Relaxed point defects in Cd4Al6O13 (I-43m)

Each is one defect in a periodic cell, named by the atoms that it adds and removes. Nearby atoms may have rearranged, and its site needn't be the most stable one. Unless it was free, the lattice is the bulk crystal's, which may come from another functional.

Cd in place of one O atom (Al24Cd17O51, charge +2), loosely relaxed in r2SCAN:
92
Lattice="-8.6657 -8.6657 0 -8.6657 0 -8.6657 0 -8.6657 -8.6657" pbc="T T T"
Cd -9.982 -9.983 -15.9
Cd -15.83 -15.831 -15.831
Cd -11.711 -14.292 -14.292
Cd -14.29 -11.711 -14.293
O -9.807 -9.807 -13.801
O -7.498 -7.501 -13.771
O -13.012 -13.012 -13.011
Al -8.652 -10.834 -12.969
Al -10.835 -8.653 -12.969
Al -6.485 -8.694 -12.973
Al -8.693 -6.488 -12.974
O -7.464 -9.862 -12.132
O -9.863 -7.465 -12.133
O -9.52 -11.814 -11.815
O -11.815 -9.522 -11.816
O -5.46 -7.838 -11.845
O -7.836 -5.463 -11.846
Cd -14.29 -14.292 -11.709
Cd -11.719 -11.722 -11.722
Al -8.653 -12.968 -10.835
Al -12.967 -8.653 -10.835
Al -4.329 -8.659 -10.818
Al -8.657 -4.332 -10.818
Cd -9.98 -15.899 -9.982
Cd -15.901 -9.977 -9.979
O -7.464 -12.131 -9.864
Cd -7.376 -9.935 -9.935
O -5.15 -9.876 -9.876
O -12.131 -7.465 -9.863
Cd -9.935 -7.379 -9.936
O -9.871 -5.153 -9.872
O -9.807 -13.8 -9.808
O -13.8 -9.807 -9.807
O -3.49 -7.485 -9.84
O -7.485 -3.49 -9.84
O -11.814 -11.814 -9.522
O -5.524 -5.524 -9.514
Al -10.835 -12.968 -8.653
Al -6.486 -12.973 -8.696
Al -12.967 -10.834 -8.654
Al -4.33 -10.819 -8.66
Al -12.972 -6.487 -8.695
Al -4.339 -6.491 -8.665
Al -10.817 -4.333 -8.659
Al -6.49 -4.339 -8.666
O -8.647 -8.647 -8.647
O -5.461 -11.846 -7.839
O -11.844 -5.464 -7.838
O -3.149 -5.506 -7.847
O -5.505 -3.148 -7.848
O -7.5 -13.771 -7.502
O -9.862 -12.131 -7.466
O -12.13 -9.861 -7.466
O -3.492 -9.842 -7.484
O -13.77 -7.499 -7.5
O -5.161 -7.486 -7.487
O -7.484 -5.16 -7.485
O -9.841 -3.493 -7.483
Cd -9.934 -9.935 -7.378
Cd -7.359 -7.357 -7.359
Al -8.694 -12.973 -6.488
Al -12.971 -8.694 -6.486
Al -4.34 -8.665 -6.491
Al -8.665 -4.34 -6.49
Cd -3.05 -5.668 -5.668
Cd -5.667 -3.053 -5.668
O -7.836 -11.846 -5.464
O -5.527 -9.516 -5.526
O -11.844 -7.837 -5.463
O -3.15 -7.847 -5.507
O -9.515 -5.528 -5.528
O -0.842 -5.514 -5.515
O -7.847 -3.148 -5.508
O -5.509 -0.845 -5.511
O -9.871 -9.872 -5.153
O -7.483 -7.484 -5.161
O -4.39 -4.391 -4.391
Al -8.657 -10.819 -4.333
Al -10.817 -8.658 -4.332
Al -6.491 -8.666 -4.34
Al -8.664 -6.49 -4.34
O -7.485 -9.84 -3.491
O -9.839 -7.484 -3.492
Cd -3.165 -3.165 -3.164
O -5.506 -7.849 -3.149
Cd -5.667 -5.668 -3.054
O -7.847 -5.507 -3.148
O -0.871 -3.022 -3.022
O -3.018 -0.873 -3.021
Cd -1.415 -1.416 -1.415
O -3.019 -3.022 -0.873
O -5.51 -5.511 -0.846

Cd in place of one O atom (Al24Cd17O51, charge +4), loosely relaxed in r2SCAN:
92
Lattice="-8.6657 -8.6657 0 -8.6657 0 -8.6657 0 -8.6657 -8.6657" pbc="T T T"
Cd -15.716 -16.042 -16.729
Cd -9.992 -10.135 -15.955
Cd -14.221 -11.79 -14.335
Cd -11.654 -14.366 -14.223
O -9.693 -9.481 -13.837
O -12.941 -13.007 -12.987
Al -8.677 -10.65 -12.977
Al -10.831 -8.449 -12.967
Al -6.209 -8.869 -12.672
Al -9.202 -5.677 -12.674
O -10.123 -7.059 -12.159
O -7.554 -9.669 -12.034
O -9.513 -11.705 -11.869
O -11.79 -9.393 -11.855
Cd -14.186 -14.225 -11.653
Cd -11.708 -11.629 -11.738
O -5.327 -7.785 -11.716
O -7.732 -5.624 -11.724
Al -8.67 -12.952 -10.961
Al -13.001 -8.647 -10.818
Al -4.202 -8.705 -10.694
Al -8.504 -4.473 -10.606
Cd -9.927 -15.928 -10.174
O -9.876 -13.767 -9.967
O -7.417 -12.208 -9.978
Cd -15.951 -9.985 -10.031
Cd -9.95 -7.47 -9.928
Cd -7.365 -10.029 -9.784
O -5.141 -9.904 -9.84
O -12.146 -7.469 -9.848
O -13.831 -9.776 -9.745
O -3.38 -7.555 -9.688
O -9.703 -5.278 -9.665
O -7.431 -3.466 -9.719
O -11.865 -11.797 -9.537
O -5.45 -5.484 -9.447
Al -10.81 -12.931 -8.756
Al -6.517 -13.053 -8.743
Al -4.315 -10.918 -8.66
Al -12.953 -10.796 -8.612
O -8.648 -8.676 -8.616
Al -12.92 -6.509 -8.621
Al -4.308 -6.516 -8.64
Al -10.774 -4.4 -8.594
O -0.196 -8.469 -8.519
Al -6.398 -4.311 -8.548
O -5.541 -11.895 -7.874
O -2.99 -5.583 -7.834
O -11.807 -5.512 -7.756
O -7.577 -13.951 -7.65
O -5.387 -3.16 -7.728
O -9.788 -12.111 -7.603
O -3.509 -9.904 -7.462
O -12.121 -9.832 -7.43
O -13.748 -7.454 -7.382
O -5.148 -7.456 -7.431
Cd -7.379 -7.321 -7.384
O -9.786 -3.545 -7.442
Cd -9.933 -9.92 -7.297
O -7.345 -5.115 -7.325
Cd -1.426 -7.192 -7.146
Al -8.644 -13.011 -6.661
Al -4.371 -8.718 -6.498
Al -12.949 -8.678 -6.427
Al -8.612 -4.322 -6.405
O -3.088 -7.749 -5.67
Cd -3.439 -5.482 -5.668
O -0.907 -5.549 -5.709
Cd -5.708 -3.026 -5.581
O -7.774 -12.034 -5.522
O -5.464 -9.585 -5.456
O -9.464 -5.554 -5.514
O -7.88 -3.011 -5.483
O -5.556 -0.78 -5.463
O -11.749 -7.915 -5.43
O -7.491 -7.631 -5.211
O -9.941 -10.167 -5.075
Al -8.627 -6.589 -4.393
Al -8.68 -11.123 -4.349
Al -10.78 -8.831 -4.303
Al -6.563 -8.816 -4.329
O -4.449 -4.304 -4.23
O -9.724 -7.663 -3.559
O -7.559 -10.061 -3.51
O -0.826 -3.812 -3.364
O -7.863 -5.547 -3.21
O -5.642 -7.949 -3.095
O -3.094 -0.918 -3.056
Cd -5.698 -5.732 -3.002
Cd -3.042 -3.104 -2.974
O -5.591 -5.706 -0.786
O -3.087 -3.227 -0.802

Cd in place of one O atom (Al24Cd17O51, charge +3, atomic moments summing to 0.5 μB), loosely relaxed in r2SCAN:
92
Lattice="-8.6657 -8.6657 0 -8.6657 0 -8.6657 0 -8.6657 -8.6657" pbc="T T T"
Cd -10.119 -10.12 -15.764
Cd -15.692 -15.693 -15.693
Cd -11.711 -14.29 -14.29
Cd -14.29 -11.712 -14.29
O -9.784 -9.784 -13.749
O -7.524 -7.525 -13.733
O -13.008 -13.008 -13.007
Al -8.632 -10.836 -12.951
Al -6.481 -8.706 -12.959
Al -10.835 -8.633 -12.951
Al -8.705 -6.483 -12.96
O -7.436 -9.885 -12.117
O -9.884 -7.437 -12.117
O -7.829 -5.455 -11.85
O -9.516 -11.818 -11.819
O -11.817 -9.518 -11.819
O -5.454 -7.83 -11.849
Cd -14.29 -14.29 -11.712
Cd -11.71 -11.712 -11.712
Al -8.633 -12.951 -10.837
Al -4.35 -8.677 -10.824
Al -12.95 -8.634 -10.837
Al -8.676 -4.351 -10.824
Cd -10.117 -15.765 -10.119
Cd -15.764 -10.118 -10.119
O -7.436 -12.116 -9.885
Cd -7.39 -9.929 -9.929
O -5.165 -9.898 -9.898
O -12.115 -7.437 -9.885
Cd -9.928 -7.391 -9.929
O -9.895 -5.167 -9.896
O -9.784 -13.749 -9.785
O -13.748 -9.786 -9.786
O -3.518 -7.521 -9.812
O -7.52 -3.519 -9.812
O -11.816 -11.818 -9.518
O -5.518 -5.519 -9.519
Al -6.482 -12.96 -8.706
Al -4.351 -10.825 -8.678
Al -12.959 -6.483 -8.706
Al -10.824 -4.351 -8.677
Al -10.835 -12.95 -8.634
Al -12.949 -10.836 -8.634
O -8.646 -8.647 -8.648
Al -4.352 -6.487 -8.65
Al -6.486 -4.352 -8.65
O -3.135 -5.519 -7.858
O -5.518 -3.136 -7.858
O -5.455 -11.85 -7.83
O -11.849 -5.455 -7.83
O -7.526 -13.733 -7.527
O -3.52 -9.811 -7.523
O -13.732 -7.526 -7.526
O -5.175 -7.469 -7.47
O -7.468 -5.176 -7.47
O -9.81 -3.52 -7.523
O -9.883 -12.115 -7.438
O -12.115 -9.883 -7.438
Cd -9.927 -9.928 -7.39
Cd -7.368 -7.369 -7.369
Al -8.705 -12.96 -6.483
Al -12.958 -8.706 -6.482
Al -4.353 -8.649 -6.488
Al -8.649 -4.353 -6.488
Cd -3.044 -5.673 -5.672
Cd -5.673 -3.045 -5.673
O -7.829 -11.85 -5.456
O -5.521 -9.519 -5.522
O -3.135 -7.858 -5.521
O -11.848 -7.83 -5.455
O -9.517 -5.522 -5.523
O -0.838 -5.508 -5.508
O -7.858 -3.135 -5.521
O -5.504 -0.84 -5.505
O -9.896 -9.897 -5.166
O -7.47 -7.47 -5.177
Al -8.676 -10.825 -4.351
Al -10.824 -8.677 -4.351
Al -6.487 -8.65 -4.354
Al -8.649 -6.488 -4.354
O -4.402 -4.402 -4.402
O -7.521 -9.812 -3.52
O -9.811 -7.522 -3.52
Cd -3.18 -3.181 -3.18
O -5.518 -7.858 -3.138
O -7.857 -5.519 -3.138
Cd -5.672 -5.673 -3.045
O -0.868 -3.017 -3.016
O -3.016 -0.869 -3.016
Cd -1.438 -1.44 -1.438
O -3.017 -3.018 -0.869
O -5.504 -5.505 -0.84

Cd in place of one O atom (Al24Cd17O51, charge +1, atomic moments summing to 0.5 μB), relaxed in r2SCAN:
92
Lattice="-8.6657 -8.6657 0 -8.6657 0 -8.6657 0 -8.6657 -8.6657" pbc="T T T"
Cd -16.106 -16.031 -16.035
Cd -9.878 -9.869 -15.954
Cd -11.72 -14.28 -14.282
Cd -14.293 -11.717 -14.289
O -9.831 -9.828 -13.803
O -7.453 -7.469 -13.809
O -12.999 -12.987 -12.986
Al -8.65 -10.818 -12.971
Al -10.832 -8.656 -12.97
Al -6.477 -8.663 -12.987
Al -8.663 -6.503 -13.002
O -7.464 -9.835 -12.14
O -9.848 -7.468 -12.145
O -9.499 -11.792 -11.795
O -11.812 -9.5 -11.794
O -5.454 -7.828 -11.83
O -7.832 -5.491 -11.839
Cd -14.294 -14.287 -11.715
Cd -11.7 -11.703 -11.701
Al -8.65 -12.968 -10.821
Al -4.313 -8.652 -10.813
Al -12.986 -8.65 -10.819
Al -8.658 -4.349 -10.831
Cd -15.958 -9.97 -9.967
Cd -9.87 -15.95 -9.857
Cd -7.368 -9.939 -9.941
O -5.143 -9.852 -9.853
Cd -9.96 -7.377 -9.944
O -9.864 -5.153 -9.856
O -7.465 -3.514 -9.87
O -9.832 -13.798 -9.831
O -7.463 -12.138 -9.838
O -13.832 -9.815 -9.817
O -12.158 -7.471 -9.826
O -3.442 -7.494 -9.835
O -11.812 -11.791 -9.499
O -5.509 -5.534 -9.509
Al -10.832 -12.967 -8.656
Al -6.479 -12.986 -8.664
Al -4.315 -10.814 -8.654
Al -13.009 -6.487 -8.652
Al -4.316 -6.504 -8.674
Al -6.489 -4.347 -8.673
Al -12.987 -10.816 -8.65
O -8.655 -8.648 -8.648
Al -10.819 -4.325 -8.649
O -5.457 -11.829 -7.83
O -11.839 -5.468 -7.825
O -3.146 -5.503 -7.846
O -5.514 -3.149 -7.85
O -7.454 -13.805 -7.469
O -9.848 -12.143 -7.466
O -12.158 -9.824 -7.472
O -3.447 -9.838 -7.491
O -13.846 -7.456 -7.456
O -5.15 -7.493 -7.494
O -7.491 -5.156 -7.486
O -9.843 -3.459 -7.483
Cd -9.959 -9.942 -7.376
Cd -7.353 -7.358 -7.357
Al -8.664 -13 -6.501
Al -13.007 -8.651 -6.485
Al -4.319 -8.674 -6.503
Al -8.674 -4.325 -6.492
Cd -3.031 -5.669 -5.668
Cd -5.668 -3.039 -5.669
O -7.832 -11.838 -5.49
O -5.514 -9.51 -5.536
O -11.838 -7.823 -5.466
O -3.149 -7.845 -5.502
O -9.514 -5.516 -5.514
O -0.842 -5.499 -5.499
O -7.845 -3.144 -5.501
O -5.471 -0.859 -5.469
O -9.861 -9.852 -5.152
O -7.492 -7.486 -5.155
O -4.4 -4.405 -4.406
Al -8.658 -10.829 -4.348
Al -6.49 -8.672 -4.346
Al -10.818 -8.646 -4.323
Al -8.674 -6.493 -4.322
O -7.466 -9.868 -3.511
O -9.839 -7.485 -3.452
O -5.511 -7.848 -3.153
Cd -3.176 -3.177 -3.177
O -7.843 -5.498 -3.146
O -0.879 -3.083 -3.084
O -3.05 -0.888 -3.056
Cd -5.667 -5.668 -3.039
Cd -1.426 -1.455 -1.458
O -5.475 -5.471 -0.858
O -3.053 -3.056 -0.888

Cd in place of one Al atom (Al23Cd17O52, charge -1), loosely relaxed in r2SCAN:
92
Lattice="-8.6657 -8.6657 0 -8.6657 0 -8.6657 0 -8.6657 -8.6657" pbc="T T T"
Cd -9.895 -9.995 -16.087
Cd -16.025 -16.162 -16.005
Cd -11.705 -14.254 -14.32
Cd -14.305 -11.666 -14.165
O -9.831 -9.787 -13.897
O -7.525 -7.447 -13.79
Al -8.71 -10.841 -13.064
O -13.019 -13.06 -12.959
Al -10.833 -8.664 -13
Al -6.559 -8.663 -12.998
Al -8.711 -6.486 -12.935
O -7.527 -9.876 -12.208
O -9.833 -7.54 -12.103
O -9.626 -11.908 -12.035
O -11.835 -9.566 -11.881
O -5.579 -7.885 -11.776
O -7.838 -5.515 -11.763
Cd -14.31 -14.348 -11.71
Cd -11.766 -11.756 -11.67
Al -8.764 -12.934 -10.9
Al -12.954 -8.736 -10.822
Al -4.341 -8.697 -10.837
Al -8.676 -4.294 -10.829
Cd -16.026 -9.95 -10.019
Cd -7.358 -9.832 -9.991
Cd -9.961 -16.009 -9.917
O -9.939 -13.814 -9.936
O -7.829 -11.89 -9.911
O -13.832 -9.904 -9.85
O -3.515 -7.463 -9.911
Cd -9.892 -7.334 -9.912
O -9.88 -5.134 -9.884
O -5.151 -9.862 -9.807
O -12.028 -7.719 -9.751
O -7.503 -3.476 -9.821
O -11.793 -11.784 -9.471
O -5.505 -5.484 -9.519
Al -10.818 -12.997 -8.667
Cd -6.484 -13.003 -8.668
Al -12.888 -6.578 -8.731
Al -4.329 -6.491 -8.703
Al -10.851 -4.332 -8.665
Al -6.506 -4.331 -8.666
Al -12.997 -10.838 -8.629
Al -4.225 -10.754 -8.602
O -8.646 -8.624 -8.603
O -3.124 -5.547 -7.863
O -11.719 -5.609 -7.848
O -5.507 -3.176 -7.812
O -5.143 -11.754 -7.552
O -3.366 -9.612 -7.581
O -13.817 -7.469 -7.527
O -5.166 -7.425 -7.483
O -7.504 -5.186 -7.511
O -7.843 -14.108 -7.431
O -9.939 -12.177 -7.399
Cd -9.963 -9.983 -7.414
O -12.182 -9.866 -7.422
O -9.879 -3.529 -7.447
Cd -7.36 -7.377 -7.312
Al -13.007 -8.632 -6.495
Al -4.289 -8.593 -6.511
Al -8.675 -4.368 -6.501
Al -8.766 -13.06 -6.434
Cd -3.102 -5.574 -5.662
O -5.476 -9.451 -5.553
O -7.836 -3.148 -5.568
Cd -5.642 -2.98 -5.62
O -5.581 -0.776 -5.556
O -7.845 -11.854 -5.538
O -11.847 -7.805 -5.476
O -3.168 -7.764 -5.454
O -9.487 -5.573 -5.524
O -0.962 -5.418 -5.297
O -9.815 -9.804 -5.198
O -7.421 -7.44 -5.11
Al -8.659 -10.827 -4.372
O -4.353 -4.27 -4.371
Al -10.832 -8.665 -4.333
Al -6.442 -8.665 -4.334
Al -8.66 -6.504 -4.295
O -7.418 -9.892 -3.558
O -9.817 -7.525 -3.469
Cd -5.64 -5.664 -3.168
O -3.184 -0.86 -3.192
O -5.473 -7.879 -3.117
O -7.845 -5.478 -3.13
O -0.821 -3.09 -3.141
Cd -3.04 -3.077 -3.01
O -5.135 -5.578 -1.118
O -3.054 -3.056 -0.818
O -8.648 -8.704 -0.06

Al in place of one O atom (Al25Cd16O51, charge +1, atomic moments summing to 0.9 μB), loosely relaxed in r2SCAN:
92
Lattice="-8.6657 -8.6657 0 -8.6657 0 -8.6657 0 -8.6657 -8.6657" pbc="T T T"
Cd -15.803 -15.929 -15.775
Cd -10.202 -10.072 -15.781
Cd -11.707 -14.308 -14.285
Cd -14.297 -11.696 -14.284
O -9.836 -9.85 -13.719
O -7.494 -7.484 -13.712
O -13.002 -13.002 -13
Al -8.642 -10.866 -12.951
Al -6.498 -8.703 -12.96
Al -10.835 -8.635 -12.962
Al -8.693 -6.473 -12.95
O -7.453 -9.897 -12.126
O -9.883 -7.442 -12.126
O -9.511 -11.851 -11.806
O -11.814 -9.504 -11.822
O -5.52 -7.835 -11.819
O -7.826 -5.488 -11.804
Cd -14.293 -14.306 -11.704
Cd -11.711 -11.698 -11.704
Al -8.656 -13.016 -10.833
Al -4.376 -8.7 -10.839
Al -12.959 -8.64 -10.841
Al -8.679 -4.322 -10.832
Cd -10.221 -15.918 -10.195
Cd -15.783 -10.095 -10.201
Cd -7.404 -9.982 -9.928
O -13.709 -9.865 -9.856
O -5.207 -9.896 -9.882
O -12.131 -7.446 -9.878
Cd -9.934 -7.357 -9.928
O -9.844 -13.841 -9.847
O -7.491 -12.18 -9.841
O -3.626 -7.479 -9.849
O -9.845 -5.159 -9.841
O -7.489 -3.503 -9.847
O -11.802 -11.852 -9.509
O -5.53 -5.486 -9.509
Al -10.831 -13.018 -8.657
Al -6.5 -13.017 -8.677
Al -4.381 -10.864 -8.692
O -8.668 -8.67 -8.662
Al -12.954 -6.474 -8.69
Al -10.833 -4.32 -8.678
Al -6.502 -4.323 -8.657
Al -12.952 -10.867 -8.647
Al -4.384 -6.472 -8.645
O -5.527 -11.85 -7.821
O -11.807 -5.486 -7.821
O -3.157 -5.529 -7.831
O -5.51 -3.146 -7.831
O -7.49 -13.853 -7.493
O -9.843 -12.179 -7.491
O -12.132 -9.895 -7.454
O -3.602 -9.847 -7.503
O -13.733 -7.485 -7.496
O -5.206 -7.441 -7.452
O -7.493 -5.16 -7.492
O -9.841 -3.48 -7.496
Cd -9.935 -9.982 -7.393
Cd -7.403 -7.358 -7.394
Al -8.679 -13.02 -6.505
Al -12.969 -8.7 -6.5
Al -4.366 -8.635 -6.502
Al -8.656 -4.318 -6.505
Cd -3.042 -5.636 -5.63
Cd -5.624 -3.037 -5.629
O -7.827 -11.851 -5.536
O -5.509 -9.502 -5.524
O -3.13 -7.854 -5.537
O -11.821 -7.836 -5.523
O -9.509 -5.486 -5.536
O -0.838 -5.53 -5.512
O -7.829 -3.143 -5.513
O -5.535 -0.819 -5.532
O -9.871 -9.882 -5.198
O -7.464 -7.456 -5.198
Al -8.684 -10.864 -4.381
Al -10.842 -8.693 -4.371
Al -6.491 -8.645 -4.373
Al -8.65 -6.473 -4.38
O -4.333 -4.337 -4.338
O -7.468 -9.875 -3.616
O -9.863 -7.464 -3.611
O -7.828 -5.524 -3.163
O -0.839 -3.147 -3.162
O -5.522 -7.851 -3.146
O -3.145 -0.82 -3.144
Cd -5.625 -5.636 -3.046
Cd -3.042 -3.036 -3.047
O -5.509 -5.525 -0.841
O -3.158 -3.145 -0.841
Al -8.652 -8.663 -0.054

Al in place of one O atom (Al25Cd16O51, charge +3), loosely relaxed in r2SCAN:
92
Lattice="-8.6657 -8.6657 0 -8.6657 0 -8.6657 0 -8.6657 -8.6657" pbc="T T T"
Cd -9.955 -9.951 -15.993
Cd -15.75 -15.753 -15.753
Cd -11.722 -14.298 -14.298
Cd -14.297 -11.72 -14.299
O -9.789 -9.799 -13.856
O -7.472 -7.459 -13.719
O -13.023 -13.022 -13.022
Al -8.665 -10.837 -12.985
Al -10.816 -8.667 -12.982
Al -6.481 -8.698 -12.959
Al -8.701 -6.464 -12.949
O -7.475 -9.864 -12.14
O -9.853 -7.474 -12.132
O -9.526 -11.822 -11.825
O -11.8 -9.526 -11.821
O -5.413 -7.859 -11.85
O -7.86 -5.4 -11.838
Cd -14.298 -14.298 -11.719
Cd -11.726 -11.726 -11.726
Al -8.664 -12.983 -10.841
Al -12.963 -8.667 -10.84
Al -4.322 -8.652 -10.779
Al -8.655 -4.306 -10.769
Cd -15.954 -9.954 -9.956
Cd -7.406 -9.953 -9.952
Cd -9.951 -15.99 -9.95
O -7.474 -12.141 -9.867
O -5.139 -9.922 -9.921
O -12.131 -7.466 -9.87
Cd -9.942 -7.392 -9.942
O -9.942 -5.12 -9.934
O -9.79 -13.853 -9.804
O -13.82 -9.811 -9.813
O -3.474 -7.498 -9.813
O -7.5 -3.465 -9.799
O -11.796 -11.815 -9.525
O -5.527 -5.529 -9.525
Al -10.814 -12.979 -8.669
Al -6.485 -12.962 -8.699
Al -12.961 -10.836 -8.667
Al -4.323 -10.784 -8.653
O -8.647 -8.65 -8.65
Al -12.963 -6.481 -8.705
Al -4.336 -6.483 -8.663
Al -10.796 -4.312 -8.653
Al -6.482 -4.343 -8.662
O -5.416 -11.854 -7.86
O -3.143 -5.5 -7.857
O -11.863 -5.41 -7.86
O -5.491 -3.157 -7.856
O -7.478 -13.721 -7.461
O -9.85 -12.13 -7.475
O -12.128 -9.866 -7.466
O -3.478 -9.817 -7.497
O -13.728 -7.493 -7.489
O -5.156 -7.484 -7.486
O -7.497 -5.169 -7.503
O -9.82 -3.477 -7.497
Cd -9.94 -9.941 -7.389
Cd -7.351 -7.363 -7.366
Al -8.702 -12.95 -6.463
Al -12.96 -8.707 -6.476
Al -4.339 -8.663 -6.485
Al -8.667 -4.349 -6.493
Cd -3.053 -5.703 -5.703
Cd -5.7 -3.046 -5.699
O -5.532 -9.526 -5.536
O -3.145 -7.856 -5.503
O -9.528 -5.547 -5.548
O -0.859 -5.47 -5.469
O -7.853 -3.165 -5.506
O -5.502 -0.848 -5.497
O -7.859 -11.839 -5.4
O -11.859 -7.859 -5.407
O -7.501 -7.505 -5.173
O -9.947 -9.94 -5.114
Al -8.665 -6.493 -4.351
O -4.44 -4.441 -4.441
Al -8.655 -10.773 -4.304
Al -10.794 -8.652 -4.308
Al -6.484 -8.662 -4.346
O -7.499 -9.8 -3.467
O -9.815 -7.498 -3.475
Cd -3.211 -3.266 -3.288
O -5.492 -7.855 -3.161
O -7.85 -5.501 -3.172
Cd -5.696 -5.698 -3.044
O -2.866 -0.908 -2.854
O -0.905 -2.844 -2.842
Al -1.696 -1.672 -1.665
O -2.871 -2.859 -0.908
O -5.509 -5.505 -0.845

Al in place of one O atom (Al25Cd16O51, charge +5), loosely relaxed in r2SCAN:
92
Lattice="-8.6657 -8.6657 0 -8.6657 0 -8.6657 0 -8.6657 -8.6657" pbc="T T T"
Cd -15.771 -16.083 -16.544
Cd -9.996 -10.151 -16.259
Cd -14.235 -11.756 -14.376
Cd -11.68 -14.345 -14.181
O -9.609 -9.097 -13.92
Al -8.681 -10.453 -13.076
O -12.984 -12.96 -12.967
Al -10.911 -8.387 -12.849
Al -6.167 -8.814 -12.684
Al -9.162 -5.721 -12.668
O -7.581 -9.513 -12.082
O -10.211 -6.99 -12.097
O -9.496 -11.547 -11.98
O -11.827 -9.421 -11.848
O -5.253 -7.741 -11.759
Cd -11.675 -11.694 -11.696
Cd -14.208 -14.213 -11.648
O -7.751 -5.706 -11.639
Al -8.653 -12.826 -11.068
Al -12.984 -8.639 -10.765
Al -4.156 -8.7 -10.747
Al -8.551 -4.536 -10.569
Cd -15.565 -10.323 -10.387
O -9.879 -13.635 -10.091
Cd -9.933 -15.802 -10.002
O -7.409 -12.122 -10.048
O -5.145 -9.875 -9.909
Cd -7.36 -9.96 -9.826
O -12.127 -7.46 -9.824
Cd -9.943 -7.46 -9.842
O -3.376 -7.565 -9.715
O -7.488 -3.539 -9.651
O -13.741 -9.747 -9.631
O -9.751 -5.283 -9.601
O -11.786 -11.746 -9.495
O -5.464 -5.492 -9.434
Al -6.497 -13.008 -8.843
Al -10.753 -12.931 -8.753
Al -4.338 -10.881 -8.709
Al -4.253 -6.495 -8.682
O -8.616 -8.666 -8.574
Al -12.943 -6.496 -8.621
Al -10.842 -4.397 -8.565
Al -12.879 -10.811 -8.524
Al -6.397 -4.342 -8.492
O -5.573 -11.838 -7.914
O -0.549 -8.075 -7.907
O -2.934 -5.588 -7.898
O -7.544 -13.971 -7.815
O -11.871 -5.492 -7.711
O -5.327 -3.217 -7.699
O -9.782 -12.218 -7.486
O -3.501 -9.85 -7.541
O -12.054 -9.841 -7.355
O -13.751 -7.491 -7.398
Cd -7.36 -7.286 -7.357
O -9.872 -3.533 -7.399
Cd -9.871 -9.986 -7.284
O -5.075 -7.292 -7.333
O -7.357 -5.076 -7.236
Al -8.597 -13.211 -6.704
Al -4.3 -8.662 -6.556
Al -12.888 -8.658 -6.395
Al -1.234 -7.553 -6.367
Al -8.66 -4.266 -6.363
Cd -3.765 -5.433 -5.95
O -0.614 -5.986 -5.768
O -2.942 -7.696 -5.74
Cd -5.773 -2.98 -5.561
O -7.949 -2.827 -5.604
O -7.776 -12.277 -5.494
O -5.396 -9.517 -5.517
O -5.521 -0.762 -5.461
O -11.686 -7.897 -5.389
O -9.493 -5.502 -5.448
O -7.507 -7.601 -5.192
O -9.878 -10.161 -5.067
Al -8.676 -11.232 -4.427
Al -6.535 -8.801 -4.396
Al -10.698 -8.819 -4.26
Al -8.637 -6.56 -4.346
O -4.481 -4.335 -4.311
O -7.469 -10.169 -3.712
O -9.663 -7.659 -3.425
O -0.83 -3.897 -3.4
O -7.821 -5.43 -3.287
O -5.646 -8.015 -3.077
O -3.051 -0.955 -3.072
Cd -5.689 -5.762 -3.033
Cd -3.079 -3.147 -3.015
O -5.509 -5.626 -0.855
O -3.085 -3.197 -0.816

Al in place of one O atom (Al25Cd16O51, charge -1, atomic moments summing to 1 μB), loosely relaxed in r2SCAN:
92
Lattice="-8.6657 -8.6657 0 -8.6657 0 -8.6657 0 -8.6657 -8.6657" pbc="T T T"
Cd -15.853 -15.969 -15.959
Cd -10.152 -10.015 -15.96
Cd -11.708 -14.309 -14.3
Cd -14.297 -11.692 -14.299
O -9.869 -9.877 -13.797
O -7.468 -7.467 -13.8
O -13.003 -13.002 -12.996
Al -8.67 -10.845 -12.999
Al -10.82 -8.657 -13.013
Al -6.513 -8.682 -13.012
Al -8.667 -6.497 -13.003
O -7.485 -9.865 -12.167
O -9.851 -7.473 -12.168
O -9.509 -11.815 -11.822
O -11.781 -9.495 -11.839
O -5.551 -7.84 -11.839
O -7.831 -5.527 -11.826
Cd -14.293 -14.305 -11.677
Cd -11.715 -11.693 -11.678
Al -12.948 -8.656 -10.86
Al -4.385 -8.682 -10.86
Al -8.662 -4.344 -10.851
Al -8.671 -12.994 -10.848
Cd -10.176 -15.95 -10.001
Cd -15.812 -10.062 -10.017
Cd -7.4 -9.97 -9.967
Cd -9.938 -7.363 -9.967
O -9.886 -13.778 -9.895
O -7.485 -12.17 -9.859
O -13.654 -9.93 -9.932
O -5.201 -9.88 -9.88
O -12.136 -7.458 -9.878
O -3.668 -7.421 -9.921
O -9.847 -5.162 -9.856
O -7.431 -3.57 -9.911
O -11.788 -11.838 -9.485
O -5.544 -5.509 -9.484
Al -10.822 -13.014 -8.655
Al -6.507 -13.009 -8.677
Al -12.953 -10.858 -8.653
Al -4.377 -10.853 -8.684
O -8.669 -8.667 -8.657
Al -12.959 -6.483 -8.682
Al -4.377 -6.486 -8.651
Al -10.827 -4.322 -8.675
Al -6.509 -4.329 -8.657
O -5.542 -11.831 -7.839
O -11.792 -5.503 -7.839
O -3.164 -5.522 -7.834
O -5.5 -3.157 -7.834
O -7.453 -13.797 -7.451
O -9.85 -12.174 -7.469
O -12.138 -9.88 -7.454
O -5.199 -7.456 -7.451
O -7.491 -5.161 -7.473
O -3.642 -9.9 -7.438
O -13.695 -7.434 -7.434
O -9.885 -3.533 -7.447
Cd -9.941 -9.975 -7.35
Cd -7.397 -7.36 -7.35
Al -8.664 -13.005 -6.49
Al -12.962 -8.683 -6.482
Al -4.373 -8.654 -6.483
Al -8.674 -4.331 -6.489
Cd -3.038 -5.637 -5.638
Cd -5.633 -3.038 -5.639
O -7.833 -11.821 -5.52
O -5.541 -9.494 -5.509
O -11.791 -7.843 -5.509
O -3.165 -7.834 -5.516
O -9.505 -5.518 -5.52
O -0.845 -5.507 -5.504
O -7.824 -3.17 -5.497
O -5.502 -0.839 -5.514
O -9.839 -9.85 -5.151
O -7.495 -7.484 -5.151
Al -8.658 -10.847 -4.33
Al -10.828 -8.669 -4.318
Al -6.506 -8.666 -4.321
Al -8.678 -6.489 -4.329
O -4.336 -4.338 -4.337
O -7.428 -9.911 -3.544
O -9.904 -7.427 -3.535
O -5.486 -7.833 -3.166
O -7.822 -5.49 -3.177
O -0.846 -3.179 -3.175
O -3.181 -0.84 -3.165
Cd -5.634 -5.639 -3.036
Cd -3.037 -3.036 -3.037
O -5.498 -5.512 -0.838
O -3.172 -3.158 -0.84
Al -8.656 -8.687 -0.073
